Relaxed structures: amorphous Zr90La10 oxynitride with 39% N

A learned potential made each cell by melting and quenching, and DFT then relaxed it at 0 K.

A cell of the glass, with its volume free (La4N24O38Zr34), relaxed in r2SCAN+rVV10:
100
Lattice="11.0997 0 0 0 11.0997 0 0 0 11.0997" pbc="T T T"
N 4.013 5.626 0.095
Zr 7.748 1.6 0.25
O 8.307 8.862 0.22
N 5.202 8.418 0.293
La 10.556 9.734 0.412
O 6.972 3.412 0.477
N 6.931 6.054 0.605
Zr 10.768 3.48 0.84
Zr 0.296 6.403 0.949
O 3.659 11.065 0.87
O 9.723 5.273 1.125
N 6.424 0.366 1.231
Zr 1.877 1.135 1.185
O 2.998 2.79 1.54
Zr 2.682 9.038 1.554
Zr 5.271 6.546 1.801
O 8.93 2.708 1.878
Zr 7.886 4.679 1.987
O 1.167 10.449 1.968
N 0.379 2.192 2.317
N 0.963 7.848 2.255
O 1.096 4.958 2.425
La 7.528 9.515 2.421
O 9.577 10.803 2.446
O 3.547 7.436 2.596
Zr 4.742 0.623 2.723
N 6.03 5.017 3.114
O 3.545 10.035 3.21
Zr 9.813 1.441 3.313
N 6.178 7.781 3.263
O 5.56 2.208 3.651
Zr 2.024 6.486 3.692
O 2.729 1.374 3.764
Zr 1.636 3.151 3.791
N 8.749 5.472 3.803
N 6.012 10.627 3.931
La 0.072 9.411 4.04
O 3.096 4.632 4.146
Zr 4.686 8.794 4.3
Zr 7.034 6.365 4.512
O 8.851 9.091 4.519
Zr 4.974 3.918 4.6
O 0.04 1.08 4.882
O 8.456 1.764 4.89
N 0.481 7.066 5.018
N 3.295 7.471 5.231
Zr 6.453 1.022 5.329
N 0.222 3.881 5.271
Zr 10.064 5.583 5.451
O 1.6 9.736 5.711
Zr 2.342 0.557 5.812
N 5.806 5.385 5.947
O 2.658 2.725 6.082
N 5.866 8.367 6.14
N 4.294 0.166 6.245
O 5.66 2.688 6.16
O 8.324 6.818 6.249
Zr 7.878 8.942 6.21
Zr 9.943 2.349 6.312
Zr 1.669 7.69 6.628
Zr 4.559 6.835 6.877
N 7.089 10.812 6.868
N 8.936 4.117 7.007
Zr 1.671 4.201 7.09
O 2.73 5.912 7.236
Zr 5.148 9.917 7.519
Zr 7.204 5.269 7.573
N 0.031 5.961 7.658
N 9.691 0.918 7.761
O 1.637 0.614 7.873
O 0.182 3.058 7.979
O 8.904 9.04 8.041
N 3.57 8.475 8.051
O 0.697 8.809 8.146
La 4.476 2.213 8.162
O 6.427 3.764 8.632
Zr 10.202 7.537 8.619
Zr 8.188 10.942 8.645
O 2.683 3.665 8.776
Zr 9.923 4.539 8.757
N 5.704 6.466 8.881
Zr 2.224 9.914 9.014
N 8.583 6.163 9.115
Zr 0.012 1.361 9.184
O 6.475 9.466 9.234
O 4.137 10.994 9.155
O 6.746 0.956 9.695
Zr 3.979 7.41 10.034
O 9.724 3 10.228
Zr 7.221 7.539 10.237
O 9.355 0.413 10.44
O 4.549 2.999 10.395
Zr 5.822 4.605 10.371
O 1.027 11.066 10.388
O 10.696 7.582 10.551
N 2.354 8.599 10.661
O 1.144 2.406 10.828
O 0.868 4.927 10.78
Zr 5.392 10.512 10.766
Zr 2.813 3.905 10.875

A cell of the glass, with its volume free (La4N24O38Zr34), relaxed in r2SCAN+rVV10:
100
Lattice="11.0994 0 0 0 11.0994 0 0 0 11.0994" pbc="T T T"
Zr 3.409 6.916 0.094
Zr 0.706 9.351 0.142
Zr 9.49 0.498 0.226
N 0.763 0.337 0.618
O 3.226 2.646 0.743
O 5.293 0.684 0.832
O 9.311 2.461 0.904
N 6.427 3.551 0.965
O 1.991 7.929 1.131
La 6.032 9.519 1.085
N 3.832 5.249 1.359
N 0.645 4.989 1.637
N 8.282 10.645 1.557
O 4.774 7.723 1.684
O 9.369 7.257 1.795
Zr 0.299 7.124 2.186
Zr 4.055 1.429 2.302
Zr 10.327 3.454 2.439
N 0.151 9.328 2.444
Zr 2.363 4.263 2.455
Zr 9.036 9.201 2.681
Zr 1.058 0.107 2.756
N 3.132 10.873 2.909
O 2.103 2.261 3.004
Zr 6.921 3.374 2.994
N 8.761 4.337 3.139
Zr 4.779 6.39 3.121
O 7.331 8.211 3.323
O 10.605 1.582 3.431
O 4.9 2.723 3.659
O 6.2 5.123 3.799
O 0.533 3.953 4.114
N 3.074 5.468 4.106
N 0.001 7.042 4.222
N 7.588 1.822 4.341
La 8.388 6.075 4.516
O 5.023 7.617 4.748
N 9.312 9.827 4.657
N 1.063 11.034 4.935
Zr 9.272 0.81 4.993
Zr 1.124 2.211 5.119
Zr 0.194 9.027 5.065
Zr 3.155 10.575 5.066
O 5.282 10.828 5.054
O 2.43 8.688 5.15
Zr 3.922 3.949 5.361
La 6.816 9.116 5.428
O 3.246 1.697 5.524
Zr 0.726 5.544 5.461
Zr 6.26 1.323 5.811
O 9.994 5.532 6.213
Zr 3.613 7.293 6.163
N 10.608 1.806 6.357
N 2.095 3.755 6.388
O 7.804 0.2 6.526
O 5.369 3.046 6.565
O 7.472 5.037 6.631
N 4.292 5.418 6.939
N 1.711 6.664 6.984
N 10.945 9.136 7.132
N 2.927 10.802 7.231
Zr 3.514 1.755 7.633
O 7.287 8.326 7.569
O 4.552 8.352 7.59
Zr 0.852 10.788 7.771
O 5.382 0.934 7.852
Zr 5.984 4.606 7.941
Zr 9.041 5.326 8.048
Zr 2.536 4.968 8.155
Zr 10.616 2.45 8.305
O 1.584 1.696 8.442
O 0.129 4.595 8.471
Zr 0.667 7.631 8.497
La 8.683 9.949 8.51
O 8.783 3.323 8.615
O 9.751 7.198 8.773
Zr 3.78 9.862 8.856
N 10.409 0.54 9.079
O 3.523 3.361 9.126
N 7.27 5.873 9.109
Zr 6.114 7.599 9.104
N 1.693 9.381 9.326
O 6.13 3.135 9.487
O 6.007 10.142 9.535
O 3.663 0.667 9.75
O 4.758 5.729 9.786
N 1.96 6.162 9.781
Zr 5.875 0.981 9.882
O 7.879 1.139 10.183
O 4.426 8.387 10.266
Zr 1.896 1.614 10.539
O 0.551 3.028 10.534
Zr 8.005 3.444 10.649
Zr 0.324 5.059 10.584
N 9.337 5.063 10.711
O 7.291 8.205 10.656
O 9.85 9.485 10.677
Zr 8.987 7.076 10.796
Zr 4.7 4.008 10.977
O 11.057 7.268 10.965

A cell of the glass, with its volume free (La4N24O38Zr34), relaxed in r2SCAN+rVV10:
100
Lattice="11.0512 0 0 0 11.0512 0 0 0 11.0512" pbc="T T T"
O 2.449 0.282 0.147
Zr 4.586 4.67 0.529
Zr 7.14 6.46 0.565
N 8.806 9.726 0.611
Zr 2.676 2.133 0.72
Zr 8.361 3.664 0.677
O 3.423 8.928 0.801
N 1.078 3.639 0.923
O 10.093 1.222 0.959
Zr 5.874 1.251 0.998
O 0.724 9.616 0.958
O 3.175 6.234 1.135
N 6.3 8.319 1.26
N 8.638 5.655 1.502
N 5.649 5.782 1.85
O 6.702 2.894 1.933
O 0.33 6.691 2.043
Zr 4.477 7.631 2.045
Zr 2.462 10.296 2.069
Zr 10.394 10.528 2.053
N 4.202 0.915 2.239
N 3.585 3.735 2.255
Zr 1.756 5.206 2.279
N 7.019 0.155 2.369
Zr 0.044 2.569 2.551
N 9.224 3.373 2.565
Zr 7.677 9.06 2.59
N 1.568 1.094 2.717
O 9.617 8.983 3.163
Zr 8.13 1.793 3.436
O 3.761 9.298 3.37
O 1.005 9.572 3.515
Zr 5.012 4.884 3.634
Zr 8.483 5.12 3.654
O 7.835 7.19 3.692
N 9.962 0.787 3.826
N 1.29 3.738 3.766
Zr 5.361 10.96 3.755
Zr 3.025 2.311 3.896
Zr 10.912 7.573 3.916
N 4.449 6.807 4.089
O 6.356 9.242 4.113
O 1.705 6.609 4.264
N 6.66 5.127 4.825
O 10.029 5.842 4.799
Zr 0.702 0.167 4.939
O 6.638 1.27 4.865
O 4.595 3.297 4.93
O 3.941 0.695 4.984
O 8.348 3.235 4.968
Zr 6.345 7.341 5.116
Zr 3.021 8.07 5.093
O 2.172 9.852 5.846
N 1.68 1.79 5.926
Zr 6.53 3.202 5.917
La 0.994 4.646 5.877
O 10.896 8.171 5.887
O 4.608 8.826 6.114
N 7.663 8.461 6.467
La 8.404 10.777 6.517
Zr 3.764 10.94 6.778
N 10.885 10.914 6.789
O 2.203 7.42 6.968
O 5.759 6.659 7.081
La 9.181 6.968 7.199
O 5.791 10.696 7.217
O 7.572 1.943 7.398
Zr 0.849 9.106 7.519
O 2.551 4.728 7.62
O 5.566 3.772 7.702
O 8.015 4.806 7.736
Zr 0.9 1.404 7.792
O 10.935 3.489 7.757
Zr 6.024 8.665 7.809
O 4.28 1.493 8.026
O 2.22 10.786 8.294
Zr 9 3.157 8.429
Zr 3.74 3.464 8.592
O 10.34 8.349 8.586
Zr 6.242 5.543 8.677
Zr 2.867 6.772 8.789
Zr 6.223 0.963 8.863
O 10.149 1.347 8.924
N 7.737 10.46 8.93
N 4.322 8.34 8.979
O 1.958 2.562 9.498
N 7.106 7.41 9.542
O 1.747 8.49 9.48
N 4.254 5.3 9.582
O 1.13 5.973 9.808
Zr 0.57 4.09 9.952
Zr 3.373 9.814 10.028
N 9.628 4.08 10.128
Zr 9.066 0.487 10.348
N 7.577 1.901 10.356
N 5.396 10.844 10.437
O 6.672 4.685 10.649
Zr 6.987 9.338 10.556
O 4.422 2.691 10.754
La 10.958 7.779 10.889

A cell of the glass, with its volume free (La4N24O38Zr34), relaxed in r2SCAN+rVV10:
100
Lattice="11.0864 0 0 0 11.0864 0 0 0 11.0864" pbc="T T T"
O 1.442 8.665 0.011
O 7.3 6.879 0.432
Zr 2.808 7.244 0.464
O 4.106 3.755 0.665
N 10.018 7.933 0.79
Zr 9.249 3.934 0.932
O 6.374 9.387 1.191
N 5.535 0.856 1.286
N 10.72 2.583 1.497
N 9.884 10.913 1.53
La 1.41 4.098 1.741
Zr 0.086 9.206 1.749
O 2.596 1.91 1.868
N 7.876 2.773 1.981
O 4.113 7.39 2.042
Zr 6.169 7.351 2.003
N 10.133 5.225 2.415
O 1.534 7.296 2.401
La 5.368 3.293 2.616
O 1.821 9.933 2.745
Zr 9.217 1.373 2.833
O 6.445 5.517 2.778
Zr 6.078 10.653 2.918
Zr 2.882 0.513 3.279
O 4.292 9.91 3.536
N 6.972 8.536 3.631
O 10.28 8.517 3.579
Zr 11.056 6.532 3.679
Zr 2.895 8.305 3.742
N 7.759 0.272 3.974
O 4.584 1.469 3.955
La 8.299 4.727 4.026
O 1.326 4.552 4.122
O 9.755 2.636 4.44
Zr 8.74 9.436 4.647
O 4.259 4.041 4.664
O 4.219 6.938 4.665
N 1.744 1.355 4.78
O 1.651 6.945 5.002
O 9.972 0.057 5.218
Zr 0.61 2.957 5.212
O 7.245 3.003 5.317
O 9.898 6.075 5.312
Zr 6.147 7.534 5.29
Zr 2.975 5.418 5.471
N 2.363 9.441 5.544
O 6.785 5.697 5.613
Zr 3.881 2.408 5.803
Zr 8.551 1.504 5.944
Zr 0.75 10.599 6.015
N 7.96 8.36 6.272
O 4.734 0.715 6.455
N 2.133 3.473 6.641
N 10.84 8.808 6.607
N 5.211 8.527 6.841
O 7.485 0.107 6.965
O 10.526 2.316 7.038
Zr 6.721 4.223 6.959
Zr 1.594 7.774 7.003
Zr 3.767 10.111 7.04
Zr 9.669 7.208 7.126
N 3.075 6.181 7.375
N 5.054 3.172 7.494
N 1.822 0.236 7.688
O 7.829 2.559 7.762
Zr 6.88 9.371 7.792
O 8.44 5.185 7.866
Zr 5.965 1.236 8.126
Zr 1.422 2.23 8.21
N 0.355 6.535 8.257
N 2.717 8.771 8.429
O 5.854 5.658 8.462
N 5.107 10.451 8.635
Zr 9.455 3.564 8.732
Zr 4.456 7.482 8.7
Zr 1.905 5.209 8.933
O 0.333 3.748 9.062
O 9.021 7.633 9.126
O 6.505 8.048 9.289
O 2.881 3.282 9.411
Zr 4.903 4.107 9.632
Zr 1.696 10.235 9.644
Zr 7.507 6.165 9.682
N 5.203 1.999 9.931
N 7.204 0.092 9.984
O 3.723 5.93 9.989
O 10.797 10.398 9.986
O 1.401 1.359 10.232
N 9.106 2.379 10.349
O 9.399 5.203 10.296
O 6.838 4.168 10.406
Zr 10.751 6.828 10.377
O 4.284 8.356 10.619
Zr 5.234 10.297 10.726
La 8.446 9.294 10.926
O 3.26 10.887 10.879
Zr 3.411 1.863 11.042
N 1.344 5.744 10.954
Zr 10.569 1.134 11.062
Zr 6.981 1.811 11.056

A cell of the glass, with its volume free (La4N24O38Zr34), relaxed in r2SCAN+rVV10:
100
Lattice="11.083 0 0 0 11.083 0 0 0 11.083" pbc="T T T"
Zr 8.58 1.205 0.12
N 7.234 8.549 0.072
Zr 2.942 5.86 0.18
Zr 10.545 9.678 0.302
N 6.645 0.076 0.373
La 0.847 2.459 0.398
O 7.516 3.028 0.618
N 9.484 5.059 0.632
Zr 8.695 7.026 0.558
Zr 5.734 4.305 0.847
O 2.039 4.335 1.171
O 10.529 7.76 1.309
N 3.978 10.74 1.256
N 9.145 10.619 1.415
Zr 5.319 1.084 1.54
O 9.88 2.157 1.553
O 2.582 7.279 1.605
O 4.559 5.748 1.653
O 5.405 8.58 1.963
Zr 7.425 9.649 1.992
N 0.81 9.91 2.085
Zr 8.872 3.924 2.159
O 1.631 1.457 2.32
O 4.951 2.962 2.467
O 8.173 7.729 2.505
Zr 0.965 8.006 2.583
N 7.008 4.862 2.68
Zr 2.639 10.727 2.768
Zr 4.336 7.321 3
O 6.466 0.154 3.081
La 10.454 0.532 3.163
La 2.562 3.378 3.425
O 8.332 2.273 3.78
N 2.824 8.687 3.785
N 9.634 5.096 3.872
Zr 7.897 6.328 3.934
Zr 5.936 3.776 4.186
O 8.76 10.255 4.28
O 0.105 7.815 4.456
N 3.017 0.693 4.647
N 4.321 4.85 4.605
O 5.605 7.393 4.62
N 0.137 2.31 4.84
Zr 7.342 0.655 4.858
O 1.708 4.862 4.971
Zr 9.5 3.322 5.159
N 5.846 2.01 5.42
Zr 0.264 6.069 5.458
O 0.419 10.206 5.451
N 8.04 7.544 5.633
O 7.424 4.632 5.654
Zr 2.089 8.836 5.654
Zr 9.51 9.062 5.795
O 6.114 10.293 5.811
Zr 1.185 0.934 5.937
Zr 4.41 0.438 6.172
Zr 3.421 5.364 6.358
Zr 6.008 8.278 6.377
O 8.446 1.942 6.456
O 10.223 4.67 6.542
N 1.96 6.986 6.564
O 3.847 9.264 6.654
O 10.26 7.311 6.955
Zr 8.472 6.056 7.155
O 2.707 0.504 7.299
Zr 6.61 2.913 7.284
N 8.695 10.064 7.307
O 2.54 3.899 7.5
O 4.58 6.925 7.462
O 5.065 4.414 7.631
N 0.195 1.104 7.769
N 4.951 1.726 7.924
Zr 9.276 0.832 8.135
N 7.148 7.356 8.131
La 0.397 3.512 8.235
O 7.455 4.615 8.335
O 1.2 9.108 8.358
Zr 3.112 8.075 8.594
Zr 0.059 7.265 8.844
O 9.909 5.479 8.898
N 7.493 1.832 9.014
Zr 3.842 3.146 8.979
Zr 5.74 5.926 9.022
Zr 1.746 11.077 9.022
O 6.003 9.88 9.069
Zr 7.952 9.033 9.194
Zr 5.88 0.8 9.52
O 2.165 2.13 9.561
N 1.874 6.639 9.599
O 3.392 9.869 9.654
N 9.891 2.529 9.855
O 9.163 10.765 9.885
Zr 8.65 4.167 10.045
N 9.727 8.103 10.02
O 4.509 7.464 10.12
N 4.423 4.721 10.24
O 0.666 0.086 10.703
O 4.927 2.198 10.8
O 6.981 5.597 10.755
Zr 5.096 9.255 11.027
